Relaxed structures from a DFT study of the reaction O-H* + O-GaMe2* → (O)2GaMe* + CH4 (later ligand exchange; following O-H* + GaMe3 → O-GaMe2* + CH4; the grafted Ga is bonded to two O of the surface) on amorphous InGaZnO4 with 6.9 OH per nm²

They can include metastable forms and reference structures, such as a clean host or a free molecule. Learned potentials proposed many of the starting structures, and made any amorphous part.

A slab (C2Ga13H19In12O55Zn12), relaxed in r2SCAN+rVV10 with the first 49 atoms held:
113
Lattice="10.829 0 0 0.3179 10.7511 0 0 0 27.5" pbc="T T F"
H 6.159 1.301 6.038
H 9.985 6.903 6
O 6.706 1.677 6.732
H 1.831 8.44 6.737
O 10.09 6.826 6.95
O 8.868 9.608 7.05
H 6.772 5.285 7.134
O 2.513 8.651 7.381
H 3.297 10.146 7.561
Zn 3.717 7.121 7.902
Zn 6.086 3.032 8.03
O 6.423 4.947 7.963
O 2.601 5.678 8.016
In 7.698 0.346 8.124
Zn 0.766 6.134 8.088
Ga 9.493 8.29 8.071
O 3.888 10.652 8.162
O 5.386 7.717 8.442
O 4.489 2.702 9.114
O 0.259 7.92 9.051
O 1.716 3.176 9.243
Zn 1.709 9.127 9.236
Ga 4.83 9.322 9.173
O 7.258 2.042 9.269
In 2.622 1.39 9.402
H 9.552 5.044 9.396
O 10.501 5.272 9.447
O 6.345 10.305 9.376
O 8.415 7.617 9.45
In 3.377 4.463 9.578
In 6.727 6.307 9.645
O 9.246 10.389 9.787
O 0.994 0.127 9.881
O 3.435 8.629 10.243
In 5.629 1.426 10.6
O 8.09 4.944 10.619
O 4.987 5.459 10.582
Ga 10.218 0.599 10.681
O 9.913 2.411 10.734
Zn 8.079 2.971 10.749
In 10.23 7.105 10.838
In 7.68 9.351 10.783
In 0.573 3.853 10.89
O 3.678 0.929 11.12
O 2.184 5.177 11.183
Zn 4.381 7.154 11.381
O 6.287 7.765 11.385
O 6.467 2.804 11.964
Zn 2.419 8.977 11.968
O 0.564 8.504 11.885
O 6.579 0.072 11.974
O 1.531 2.304 12.078
O 10.39 5.542 12.206
Zn 5.673 4.574 12.291
Ga 8.673 4.978 12.434
O 9.962 0.34 12.525
O 8.763 8.325 12.451
Ga 2.892 1.195 12.868
O 3.308 7.326 12.913
Ga 7.111 7.548 13.079
Ga 10.281 9.336 13.092
O 8.903 3.29 13.179
O 7.176 5.72 13.211
In 2.31 5.445 13.257
O 3.03 10.114 13.338
In 10.768 2.175 13.436
In 6.536 1.259 13.598
O 4.257 4.61 13.655
O 4.45 1.65 13.882
O 6.009 8.477 14.212
Zn 4.096 8.628 14.167
O 0.963 4.054 14.366
O 1.648 1.384 14.492
O 1.196 6.631 14.749
Ga 4.719 3.244 14.764
O 10.808 9.624 14.841
O 6.594 2.942 15.013
Ga 8.39 3.351 14.977
O 7.446 0.036 15.057
H 1.748 7.276 15.243
Zn 1.885 10.334 15.205
O 9.734 2.131 15.437
O 9.101 4.975 15.447
O 8.409 7.913 15.478
Ga 0.178 5.272 15.585
Ga 7.054 9.179 15.573
Zn 9.246 0.325 15.744
O 2.867 8.682 15.724
In 1.467 2.625 16.139
O 3.615 3.206 16.277
Zn 10.261 8.419 16.251
Ga 8.43 6.358 16.472
H 3.288 8.706 16.591
H 3.713 3.969 16.858
O 1.395 0.706 17.015
O 10.269 6.65 17.008
O 0.845 4.357 17.083
O 6.158 9.038 17.143
O 9.933 10.028 17.365
O 7.024 6.016 17.505
H 0.666 0.464 17.6
H 5.972 9.879 17.568
H 6.554 6.845 17.677
H 2.627 6.715 17.869
H 9.252 9.96 18.039
Ga 0.401 5.648 18.458
C 2 6.736 18.765
H 9.055 4.463 19.04
H 1.727 7.776 18.966
C 9.863 4.9 19.63
H 2.599 6.382 19.606
H 10.285 4.117 20.262
H 9.428 5.661 20.28

A slab (C2Ga13H19In12O55Zn12), relaxed in r2SCAN+rVV10 with the first 49 atoms held:
113
Lattice="10.829 0 0 0.3179 10.7511 0 0 0 27.5" pbc="T T F"
H 6.159 1.301 6.038
H 9.985 6.903 6
O 6.706 1.677 6.732
H 1.831 8.44 6.737
O 10.09 6.826 6.95
O 8.868 9.608 7.05
H 6.772 5.285 7.134
O 2.513 8.651 7.381
H 3.297 10.146 7.561
Zn 3.717 7.121 7.902
Zn 6.086 3.032 8.03
O 6.423 4.947 7.963
O 2.601 5.678 8.016
In 7.698 0.346 8.124
Zn 0.766 6.134 8.088
Ga 9.493 8.29 8.071
O 3.888 10.652 8.162
O 5.386 7.717 8.442
O 4.489 2.702 9.114
O 0.259 7.92 9.051
O 1.716 3.176 9.243
Zn 1.709 9.127 9.236
Ga 4.83 9.322 9.173
O 7.258 2.042 9.269
In 2.622 1.39 9.402
H 9.552 5.044 9.396
O 10.501 5.272 9.447
O 6.345 10.305 9.376
O 8.415 7.617 9.45
In 3.377 4.463 9.578
In 6.727 6.307 9.645
O 9.246 10.389 9.787
O 0.994 0.127 9.881
O 3.435 8.629 10.243
In 5.629 1.426 10.6
O 8.09 4.944 10.619
O 4.987 5.459 10.582
Ga 10.218 0.599 10.681
O 9.913 2.411 10.734
Zn 8.079 2.971 10.749
In 10.23 7.105 10.838
In 7.68 9.351 10.783
In 0.573 3.853 10.89
O 3.678 0.929 11.12
O 2.184 5.177 11.183
Zn 4.381 7.154 11.381
O 6.287 7.765 11.385
O 6.467 2.804 11.964
Zn 2.419 8.977 11.968
O 0.556 8.508 11.892
O 6.58 0.073 11.973
O 1.53 2.302 12.079
O 10.393 5.543 12.204
Zn 5.674 4.571 12.289
Ga 8.676 4.982 12.432
O 9.964 0.337 12.53
O 8.754 8.316 12.485
Ga 2.891 1.191 12.87
O 3.311 7.33 12.912
Ga 7.089 7.537 13.066
Ga 10.279 9.336 13.11
O 8.905 3.296 13.179
O 7.176 5.713 13.208
In 2.32 5.45 13.257
O 3.03 10.115 13.333
In 10.766 2.177 13.436
In 6.549 1.263 13.599
O 4.265 4.614 13.656
O 4.456 1.654 13.882
O 6.009 8.432 14.221
Zn 4.091 8.635 14.182
O 0.98 4.056 14.358
O 1.634 1.37 14.491
Ga 4.728 3.247 14.763
O 1.207 6.64 14.751
O 10.773 9.6 14.874
O 7.46 0.008 15.027
O 6.606 2.952 15.013
Ga 8.398 3.397 14.977
Zn 1.879 10.325 15.226
H 1.747 7.279 15.263
O 9.729 2.161 15.447
O 9.119 5.047 15.394
Ga 0.19 5.283 15.565
Ga 6.932 9.229 15.618
Zn 9.233 0.345 15.734
O 2.878 8.696 15.745
O 8.27 7.972 15.851
In 1.475 2.625 16.131
O 3.622 3.215 16.276
Zn 10.195 8.468 16.352
H 3.418 8.826 16.538
Ga 8.458 6.315 16.601
H 3.7 4 16.832
O 5.654 9.487 16.876
O 1.405 0.72 17.025
O 0.849 4.363 17.066
O 10.294 6.663 17.056
H 5.595 10.407 17.15
O 9.972 10.128 17.404
H 0.651 0.48 17.58
O 7.145 5.672 17.622
H 2.559 6.906 17.897
H 9.305 10.1 18.095
H 7.475 5.177 18.377
Ga 0.442 5.633 18.459
C 2.051 6.672 18.835
H 9.317 4.119 19.049
H 1.816 7.615 19.333
H 2.75 6.126 19.472
C 9.892 4.856 19.616
H 9.212 5.615 20.009
H 10.334 4.337 20.468

A slab (C2Ga13H19In12O55Zn12), relaxed in r2SCAN+rVV10 with the first 49 atoms held:
113
Lattice="10.829 0 0 0.3179 10.7511 0 0 0 27.5" pbc="T T F"
H 6.159 1.301 6.038
H 9.985 6.903 6
O 6.706 1.677 6.732
H 1.832 8.44 6.737
O 10.09 6.826 6.95
O 8.868 9.608 7.05
H 6.772 5.285 7.134
O 2.513 8.651 7.381
H 3.297 10.146 7.561
Zn 3.717 7.121 7.902
Zn 6.086 3.032 8.03
O 6.423 4.947 7.963
O 2.601 5.678 8.016
In 7.698 0.346 8.124
Zn 0.766 6.134 8.088
Ga 9.493 8.29 8.071
O 3.888 10.652 8.162
O 5.386 7.717 8.442
O 4.489 2.702 9.114
O 0.259 7.92 9.051
O 1.716 3.176 9.243
Zn 1.709 9.127 9.236
Ga 4.83 9.322 9.173
O 7.258 2.042 9.269
In 2.622 1.39 9.402
H 9.552 5.044 9.396
O 10.501 5.272 9.447
O 8.415 7.617 9.45
O 6.345 10.305 9.376
In 3.377 4.463 9.578
In 6.727 6.307 9.645
O 9.246 10.39 9.787
O 0.994 0.127 9.881
O 3.435 8.628 10.243
In 5.629 1.426 10.6
O 8.09 4.944 10.619
O 4.987 5.459 10.582
Ga 10.218 0.599 10.681
O 9.913 2.411 10.734
Zn 8.079 2.971 10.749
In 10.23 7.105 10.838
In 7.68 9.351 10.783
In 0.573 3.853 10.89
O 3.678 0.929 11.12
O 2.184 5.177 11.183
Zn 4.381 7.154 11.381
O 6.286 7.765 11.385
O 6.467 2.804 11.964
Zn 2.419 8.978 11.968
O 0.564 8.504 11.885
O 6.58 0.072 11.975
O 1.53 2.303 12.078
O 10.391 5.542 12.206
Zn 5.673 4.572 12.291
Ga 8.674 4.979 12.434
O 9.962 0.339 12.525
O 8.763 8.324 12.453
Ga 2.892 1.195 12.868
O 3.308 7.326 12.913
Ga 7.11 7.547 13.078
Ga 10.282 9.335 13.093
O 8.905 3.291 13.177
O 7.177 5.72 13.21
In 2.31 5.445 13.257
O 3.03 10.115 13.337
In 10.768 2.172 13.436
In 6.537 1.259 13.599
O 4.258 4.609 13.655
O 4.45 1.651 13.882
O 6.009 8.476 14.212
Zn 4.096 8.628 14.167
O 0.969 4.055 14.366
O 1.648 1.384 14.491
O 1.194 6.633 14.75
Ga 4.721 3.244 14.765
O 10.806 9.623 14.843
O 6.596 2.945 15.008
Ga 8.391 3.355 14.975
O 7.441 0.036 15.062
H 1.746 7.273 15.247
Zn 1.885 10.335 15.207
O 9.733 2.131 15.433
O 9.104 4.981 15.439
O 8.403 7.916 15.496
Ga 0.179 5.271 15.583
Ga 7.047 9.179 15.577
Zn 9.243 0.325 15.747
O 2.872 8.688 15.727
In 1.471 2.625 16.139
O 3.616 3.211 16.277
Zn 10.262 8.42 16.257
Ga 8.433 6.355 16.479
H 3.303 8.724 16.589
H 3.714 3.975 16.856
O 1.395 0.708 17.016
O 10.27 6.651 17.014
O 0.839 4.353 17.082
O 6.129 9.044 17.138
O 9.946 10.034 17.367
O 7.037 5.976 17.512
H 0.658 0.467 17.592
H 5.946 9.888 17.558
H 6.548 6.789 17.695
H 2.583 6.79 17.826
H 9.276 9.97 18.054
Ga 0.408 5.645 18.46
C 2.026 6.705 18.763
H 9.017 4.56 19.087
H 1.787 7.713 19.11
H 2.681 6.245 19.505
C 9.88 4.916 19.653
H 10.285 4.076 20.221
H 9.526 5.664 20.364

A slab (C2Ga13H19In12O55Zn12), relaxed in r2SCAN+rVV10 with the first 49 atoms held:
113
Lattice="10.829 0 0 0.3179 10.7511 0 0 0 27.5" pbc="T T F"
H 6.159 1.301 6.038
H 9.985 6.903 6
O 6.706 1.677 6.732
H 1.831 8.44 6.737
O 10.09 6.826 6.95
O 8.868 9.608 7.05
H 6.772 5.285 7.134
O 2.513 8.651 7.381
H 3.297 10.146 7.561
Zn 3.717 7.121 7.902
Zn 6.086 3.032 8.03
O 6.423 4.947 7.963
O 2.601 5.678 8.016
In 7.698 0.346 8.124
Zn 0.766 6.134 8.088
Ga 9.493 8.29 8.071
O 3.888 10.652 8.162
O 5.386 7.717 8.442
O 4.489 2.702 9.114
O 0.259 7.92 9.051
O 1.716 3.176 9.243
Zn 1.709 9.127 9.236
Ga 4.83 9.322 9.173
O 7.258 2.042 9.269
In 2.622 1.39 9.402
H 9.552 5.044 9.396
O 10.501 5.272 9.447
O 6.345 10.305 9.376
O 8.415 7.617 9.45
In 3.377 4.463 9.578
In 6.727 6.307 9.645
O 9.246 10.389 9.787
O 0.994 0.127 9.881
O 3.435 8.629 10.243
In 5.629 1.426 10.6
O 8.09 4.944 10.619
O 4.987 5.459 10.582
Ga 10.218 0.599 10.681
O 9.913 2.411 10.734
Zn 8.079 2.971 10.749
In 10.23 7.105 10.838
In 7.68 9.351 10.783
In 0.573 3.853 10.89
O 3.678 0.929 11.12
O 2.184 5.177 11.183
Zn 4.381 7.154 11.381
O 6.287 7.765 11.385
O 6.467 2.804 11.964
Zn 2.419 8.977 11.968
O 0.564 8.504 11.885
O 6.58 0.072 11.974
O 1.53 2.303 12.078
O 10.391 5.542 12.206
Zn 5.673 4.573 12.292
Ga 8.673 4.978 12.434
O 9.962 0.339 12.525
O 8.763 8.324 12.453
Ga 2.892 1.195 12.867
O 3.308 7.326 12.913
Ga 7.11 7.546 13.078
Ga 10.282 9.335 13.094
O 8.904 3.292 13.179
O 7.177 5.719 13.211
In 2.309 5.445 13.258
O 3.031 10.115 13.336
In 10.767 2.172 13.436
In 6.536 1.259 13.599
O 4.258 4.612 13.655
O 4.45 1.651 13.883
O 6.011 8.475 14.211
Zn 4.098 8.629 14.166
O 0.967 4.056 14.367
O 1.647 1.383 14.491
Ga 4.719 3.244 14.765
O 1.194 6.635 14.751
O 10.808 9.624 14.843
O 6.595 2.944 15.011
Ga 8.391 3.354 14.977
O 7.443 0.036 15.061
H 1.748 7.275 15.246
Zn 1.888 10.334 15.206
O 9.734 2.132 15.436
O 9.102 4.98 15.447
O 8.408 7.919 15.497
Ga 0.178 5.273 15.586
Ga 7.048 9.18 15.576
Zn 9.244 0.326 15.746
O 2.876 8.687 15.727
In 1.467 2.625 16.138
O 3.615 3.21 16.277
Zn 10.264 8.421 16.257
Ga 8.434 6.359 16.481
H 3.311 8.724 16.586
H 3.709 3.978 16.853
O 1.401 0.707 17.015
O 10.272 6.651 17.015
O 0.839 4.352 17.083
O 6.12 9.041 17.129
O 9.942 10.036 17.367
O 7.03 6.005 17.514
H 0.669 0.463 17.597
H 5.958 9.88 17.567
H 6.55 6.828 17.683
H 2.557 6.818 17.814
H 9.27 9.973 18.051
Ga 0.407 5.641 18.463
C 2.026 6.7 18.763
H 8.996 4.594 19.09
H 1.791 7.694 19.148
H 2.704 6.22 19.471
C 9.88 4.903 19.652
H 10.273 4.029 20.176
H 9.562 5.629 20.402

A slab (CGa13H15In12O55Zn12), relaxed in r2SCAN+rVV10 with the first 49 atoms held:
108
Lattice="10.829 0 0 0.3179 10.7511 0 0 0 27.5" pbc="T T F"
H 6.159 1.301 6.038
H 9.985 6.903 6
O 6.706 1.677 6.732
H 1.831 8.44 6.737
O 10.09 6.826 6.95
O 8.868 9.608 7.05
H 6.772 5.285 7.134
O 2.513 8.651 7.381
H 3.297 10.146 7.561
Zn 3.717 7.121 7.902
Zn 6.086 3.032 8.03
O 6.423 4.947 7.963
O 2.601 5.678 8.016
In 7.698 0.346 8.124
Zn 0.766 6.134 8.088
Ga 9.493 8.29 8.071
O 3.888 10.652 8.162
O 5.386 7.717 8.442
O 4.489 2.702 9.114
O 0.259 7.92 9.051
O 1.716 3.176 9.243
Zn 1.709 9.127 9.236
Ga 4.83 9.322 9.173
O 7.258 2.042 9.269
In 2.622 1.39 9.402
H 9.552 5.044 9.396
O 10.501 5.272 9.447
O 6.345 10.305 9.376
O 8.415 7.617 9.45
In 3.377 4.463 9.578
In 6.727 6.307 9.645
O 9.246 10.389 9.787
O 0.994 0.127 9.881
O 3.435 8.629 10.243
In 5.629 1.426 10.6
O 8.09 4.944 10.619
O 4.987 5.459 10.582
Ga 10.218 0.599 10.681
O 9.913 2.411 10.734
Zn 8.079 2.971 10.749
In 10.23 7.105 10.838
In 7.68 9.351 10.783
In 0.573 3.853 10.89
O 3.678 0.929 11.12
O 2.184 5.177 11.183
Zn 4.381 7.154 11.381
O 6.287 7.765 11.385
O 6.467 2.804 11.964
Zn 2.419 8.977 11.968
O 0.548 8.53 11.875
O 6.543 0.045 11.976
O 1.497 2.306 12.098
O 10.396 5.551 12.186
Zn 5.739 4.568 12.268
Ga 8.685 5.004 12.443
O 9.908 0.379 12.512
O 8.741 8.334 12.486
Ga 2.849 1.178 12.86
O 3.292 7.323 12.908
Ga 7.081 7.555 13.069
Ga 10.258 9.377 13.065
O 7.209 5.741 13.245
In 2.464 5.373 13.273
O 3.014 10.103 13.334
O 8.915 3.422 13.358
In 10.722 2.209 13.463
In 6.482 1.147 13.642
O 4.353 4.529 13.606
O 4.392 1.57 13.891
Zn 4.101 8.624 14.172
O 0.996 4.137 14.34
O 6.021 8.387 14.282
O 1.576 1.355 14.486
Ga 4.675 3.163 14.758
O 10.778 9.638 14.8
O 6.516 2.777 15.013
Ga 8.295 3.297 15.116
O 7.756 10.639 15.075
Zn 1.882 10.276 15.196
O 9.705 2.074 15.444
O 2.376 6.079 15.431
H 2.536 7.03 15.647
Ga 0.687 5.354 15.714
O 10.257 6.634 15.736
Zn 9.208 0.281 15.764
O 2.95 8.705 15.766
Ga 6.851 9.175 15.754
In 1.401 2.504 16.179
O 3.48 3.338 16.199
Zn 10.144 8.458 16.203
H 3.364 4.29 16.358
O 8.447 4.503 16.44
O 8.103 7.982 16.355
H 3.561 8.955 16.482
Ga 8.695 6.318 16.806
O 5.431 9.555 16.82
O 1.471 0.599 17.029
O 0.548 4.141 17.124
H 5.465 10.425 17.225
O 10.096 10.016 17.37
H 0.725 0.296 17.567
Ga 9.665 4.157 18.031
H 9.479 9.915 18.101
O 9.32 5.893 18.445
H 8.442 2.026 18.591
H 10.176 1.813 18.889
C 9.339 2.504 18.99
H 9.178 2.703 20.049

A slab (CGa13H15In12O55Zn12), relaxed in r2SCAN+rVV10 with the first 49 atoms held:
108
Lattice="10.829 0 0 0.3179 10.7511 0 0 0 27.5" pbc="T T F"
H 6.159 1.301 6.038
H 9.985 6.903 6
O 6.706 1.677 6.732
H 1.831 8.44 6.737
O 10.09 6.826 6.95
O 8.868 9.608 7.05
H 6.772 5.285 7.134
O 2.513 8.651 7.381
H 3.297 10.146 7.561
Zn 3.717 7.121 7.902
Zn 6.086 3.032 8.03
O 6.423 4.947 7.963
O 2.601 5.678 8.016
In 7.698 0.346 8.124
Zn 0.766 6.134 8.088
Ga 9.493 8.29 8.071
O 3.888 10.652 8.162
O 5.386 7.717 8.442
O 4.489 2.702 9.114
O 0.259 7.92 9.051
O 1.716 3.176 9.243
Zn 1.709 9.127 9.236
Ga 4.83 9.322 9.173
O 7.258 2.042 9.269
In 2.622 1.39 9.402
H 9.552 5.044 9.396
O 10.501 5.272 9.447
O 6.345 10.305 9.376
O 8.415 7.617 9.45
In 3.377 4.463 9.578
In 6.727 6.307 9.645
O 9.246 10.389 9.787
O 0.994 0.127 9.881
O 3.435 8.629 10.243
In 5.629 1.426 10.6
O 8.09 4.944 10.619
O 4.987 5.459 10.582
Ga 10.218 0.599 10.681
O 9.913 2.411 10.734
Zn 8.079 2.971 10.749
In 10.23 7.105 10.838
In 7.68 9.351 10.783
In 0.573 3.853 10.89
O 3.678 0.929 11.12
O 2.184 5.177 11.183
Zn 4.381 7.154 11.381
O 6.287 7.765 11.385
O 6.467 2.804 11.964
Zn 2.419 8.977 11.968
O 0.547 8.53 11.873
O 6.543 0.046 11.975
O 1.495 2.304 12.098
O 10.396 5.549 12.185
Zn 5.74 4.569 12.269
Ga 8.685 5.003 12.445
O 9.908 0.378 12.512
O 8.741 8.334 12.486
Ga 2.849 1.178 12.86
O 3.292 7.324 12.907
Ga 7.08 7.555 13.069
Ga 10.258 9.376 13.063
O 7.209 5.742 13.246
In 2.466 5.374 13.271
O 3.011 10.104 13.333
O 8.917 3.426 13.369
In 10.721 2.207 13.464
In 6.482 1.151 13.64
O 4.355 4.532 13.607
O 4.392 1.573 13.891
Zn 4.097 8.628 14.171
O 1.001 4.135 14.339
O 6.016 8.389 14.278
O 1.576 1.354 14.489
Ga 4.676 3.165 14.759
O 10.778 9.634 14.798
O 6.517 2.778 15.014
Ga 8.297 3.293 15.129
O 7.753 10.638 15.07
Zn 1.877 10.28 15.204
O 9.706 2.066 15.445
O 2.37 6.088 15.425
H 2.53 7.039 15.642
Ga 0.683 5.358 15.704
O 10.24 6.625 15.707
Ga 6.845 9.176 15.75
Zn 9.206 0.272 15.757
O 2.949 8.712 15.768
In 1.401 2.511 16.178
O 3.482 3.341 16.2
Zn 10.135 8.447 16.191
O 8.092 7.973 16.342
H 3.366 4.293 16.361
O 8.446 4.488 16.465
H 3.562 8.961 16.483
Ga 8.687 6.311 16.794
O 5.431 9.559 16.822
O 1.459 0.611 17.034
O 0.554 4.153 17.121
H 5.466 10.434 17.216
O 10.074 9.999 17.367
H 0.727 0.323 17.597
Ga 9.686 4.185 18.055
H 9.444 9.877 18.085
H 9.298 1.709 18.382
O 9.336 5.926 18.434
C 9.441 2.549 19.063
H 10.32 2.347 19.675
H 8.572 2.627 19.716

A slab (CGa13H15In12O55Zn12), relaxed in r2SCAN+rVV10 with the first 49 atoms held:
108
Lattice="10.829 0 0 0.3179 10.7511 0 0 0 27.5" pbc="T T F"
H 6.159 1.301 6.038
H 9.985 6.903 6
O 6.706 1.677 6.732
H 1.831 8.44 6.737
O 10.09 6.826 6.95
O 8.868 9.608 7.05
H 6.772 5.285 7.134
O 2.513 8.651 7.381
H 3.297 10.146 7.561
Zn 3.717 7.121 7.902
Zn 6.086 3.032 8.03
O 6.423 4.947 7.963
O 2.601 5.678 8.016
In 7.698 0.346 8.124
Zn 0.766 6.134 8.088
Ga 9.493 8.29 8.071
O 3.888 10.652 8.162
O 5.386 7.717 8.442
O 4.489 2.702 9.114
O 0.259 7.92 9.051
O 1.716 3.176 9.243
Zn 1.709 9.127 9.236
Ga 4.83 9.322 9.173
O 7.258 2.042 9.269
In 2.622 1.39 9.402
H 9.552 5.044 9.396
O 10.501 5.272 9.447
O 6.345 10.305 9.376
O 8.415 7.617 9.45
In 3.377 4.463 9.578
In 6.727 6.307 9.645
O 9.246 10.389 9.787
O 0.994 0.127 9.881
O 3.435 8.629 10.243
In 5.629 1.426 10.6
O 8.09 4.944 10.619
O 4.987 5.459 10.582
Ga 10.218 0.599 10.681
O 9.913 2.411 10.734
Zn 8.079 2.971 10.749
In 10.23 7.105 10.838
In 7.68 9.351 10.783
In 0.573 3.853 10.89
O 3.678 0.929 11.12
O 2.184 5.177 11.183
Zn 4.381 7.154 11.381
O 6.287 7.765 11.385
O 6.467 2.804 11.964
Zn 2.419 8.977 11.968
O 0.551 8.521 11.879
O 6.57 0.072 11.972
O 1.534 2.332 12.158
O 10.412 5.541 12.207
Zn 5.694 4.586 12.26
Ga 8.701 4.968 12.444
O 9.99 0.37 12.545
O 8.75 8.316 12.461
Ga 2.906 1.211 12.859
O 3.281 7.335 12.896
Ga 7.097 7.533 13.068
Ga 10.249 9.352 13.079
O 8.93 3.28 13.208
O 7.191 5.707 13.197
In 2.298 5.431 13.286
O 3.058 10.125 13.3
In 6.535 1.272 13.593
In 10.797 2.222 13.554
O 4.281 4.661 13.622
O 4.431 1.704 13.888
O 6.006 8.431 14.209
Zn 4.099 8.582 14.171
O 1.015 4.041 14.462
O 1.629 1.299 14.589
Ga 4.788 3.318 14.715
O 10.778 9.567 14.821
O 7.417 0.035 15.018
O 6.598 2.97 14.98
Ga 8.352 3.467 14.986
O 1.484 6.465 14.992
Zn 1.835 10.181 14.958
O 9.112 5.067 15.381
H 1.913 7.226 15.427
O 9.58 2.19 15.595
Ga 6.908 9.248 15.614
Zn 9.175 0.293 15.748
Ga 0.209 5.311 15.816
O 8.295 8.086 15.829
O 2.929 8.77 15.754
In 1.798 2.662 16.129
O 3.829 3.28 16.325
Ga 8.499 6.399 16.541
Zn 10.252 8.514 16.452
H 3.528 9.015 16.478
O 5.571 9.442 16.83
H 4.001 3.997 16.946
O 10.306 6.701 16.94
O 0.568 4.06 17.138
O 0.803 1.383 17.433
O 7.108 5.708 17.441
H 5.716 10.169 17.441
O 10.022 10.178 17.395
Ga 10.269 2.585 17.557
H 10.852 10.663 17.611
H 6.6 6.389 17.893
H 8.037 3.555 18.286
H 8.139 1.81 18.642
C 8.684 2.754 18.647
H 8.972 2.984 19.673

A slab (CGa13H15In12O55Zn12), relaxed in r2SCAN+rVV10 with the first 49 atoms held:
108
Lattice="10.829 0 0 0.3179 10.7511 0 0 0 27.5" pbc="T T F"
H 6.159 1.301 6.038
H 9.985 6.903 6
O 6.706 1.677 6.732
H 1.832 8.44 6.737
O 10.09 6.826 6.95
O 8.868 9.608 7.05
H 6.772 5.285 7.134
O 2.513 8.651 7.381
H 3.297 10.146 7.561
Zn 3.717 7.121 7.902
Zn 6.086 3.032 8.03
O 6.423 4.947 7.963
O 2.601 5.678 8.016
In 7.698 0.346 8.124
Zn 0.766 6.134 8.088
Ga 9.493 8.29 8.071
O 3.888 10.652 8.162
O 5.386 7.717 8.442
O 4.489 2.702 9.114
O 0.259 7.92 9.051
O 1.716 3.176 9.243
Zn 1.709 9.127 9.236
Ga 4.83 9.322 9.173
O 7.258 2.042 9.269
In 2.622 1.39 9.402
H 9.552 5.044 9.396
O 10.501 5.272 9.447
O 8.415 7.617 9.45
O 6.345 10.305 9.376
In 3.377 4.463 9.578
In 6.727 6.307 9.645
O 9.246 10.39 9.787
O 0.994 0.127 9.881
O 3.435 8.628 10.243
In 5.629 1.426 10.6
O 8.09 4.944 10.619
O 4.987 5.459 10.582
Ga 10.218 0.599 10.681
O 9.913 2.411 10.734
Zn 8.079 2.971 10.749
In 10.23 7.105 10.838
In 7.68 9.351 10.783
In 0.573 3.853 10.89
O 3.678 0.929 11.12
O 2.184 5.177 11.183
Zn 4.381 7.154 11.381
O 6.286 7.765 11.385
O 6.467 2.804 11.964
Zn 2.419 8.978 11.968
O 0.576 8.499 11.89
O 6.597 0.09 11.961
O 1.566 2.39 12.18
O 10.404 5.541 12.189
Zn 5.718 4.588 12.288
Ga 8.695 4.974 12.429
O 8.782 8.335 12.374
O 10.002 0.36 12.519
Ga 2.921 1.207 12.899
O 3.24 7.262 12.928
Ga 7.164 7.539 13.141
Ga 10.265 9.35 13.066
In 2.402 5.318 13.218
O 7.193 5.697 13.2
O 8.97 3.34 13.265
O 2.992 10.117 13.352
In 10.784 2.156 13.501
In 6.559 1.291 13.574
O 4.329 4.586 13.67
O 4.47 1.67 13.904
O 5.913 8.556 14.136
Zn 4.018 8.575 14.179
O 1.079 4.288 14.435
O 1.649 1.377 14.559
Ga 4.8 3.258 14.824
O 10.73 9.591 14.82
O 7.473 0.054 14.987
O 6.653 2.917 15.02
O 8.218 7.726 15.016
Ga 8.439 3.352 15.065
Zn 1.784 10.238 15.139
Ga 7.108 9.191 15.374
O 9.743 2.072 15.452
O 9.122 4.938 15.743
O 2.793 8.566 15.717
H 1.446 7.224 15.843
Zn 9.244 0.285 15.862
Ga 0.207 5.025 15.906
O 0.543 6.85 15.891
Zn 10.068 8.249 16.181
In 1.597 2.431 16.315
O 3.731 3.112 16.347
Ga 7.972 6.306 16.272
O 6.293 5.65 16.44
H 3.156 8.716 16.595
H 3.808 3.863 16.946
H 5.756 6.283 16.927
O 1.494 0.441 17.03
O 6.629 9.073 17.192
O 0.849 4.019 17.255
O 9.539 9.8 17.308
H 6.134 9.845 17.49
O 8.844 7.2 17.601
H 0.826 0.215 17.688
Ga 8.344 8.827 18.31
C 7.857 9.175 20.148
H 7.474 10.189 20.261
H 7.094 8.47 20.478
H 8.729 9.066 20.792
